Relaxed structures: Y2LuScS6

In Y2LuScS6, every Lu atom was replaced by La, Gd or Bi. Each began in the structure of Y2LuScS6, and the atoms and the lattice relaxed within its symmetry.

Y2LuScS6 (C2/m), relaxed in PBEsol (VASP):
{"group": "C2/m", "cell": {"a": 12.05, "b": 3.701, "c": 9.283, "beta": 92.16}, "sites": [["Lu", "2c", 0, 0, 0.5], ["S", "4i", 0.0886, 0, 0.2474], ["S", "4i", 0.1415, 0.5, 0.9432], ["S", "4i", 0.1452, 0.5, 0.5791], ["Sc", "2a", 0, 0, 0], ["Y", "4i", 0.2489, 0.5, 0.2355]]}

Y2ScBiS6 (C2/m), held on the lattice of Y2LuScS6, relaxed in PBEsol (VASP):
{"group": "C2/m", "cell": {"a": 12.05, "b": 3.701, "c": 9.283, "beta": 92.16}, "sites": [["Bi", "2c", 0, 0, 0.5], ["S", "4i", 0.0915, 0, 0.2412], ["S", "4i", 0.1406, 0.5, 0.9434], ["S", "4i", 0.1589, 0.5, 0.5776], ["Sc", "2a", 0, 0, 0], ["Y", "4i", 0.2494, 0, 0.7701]]}
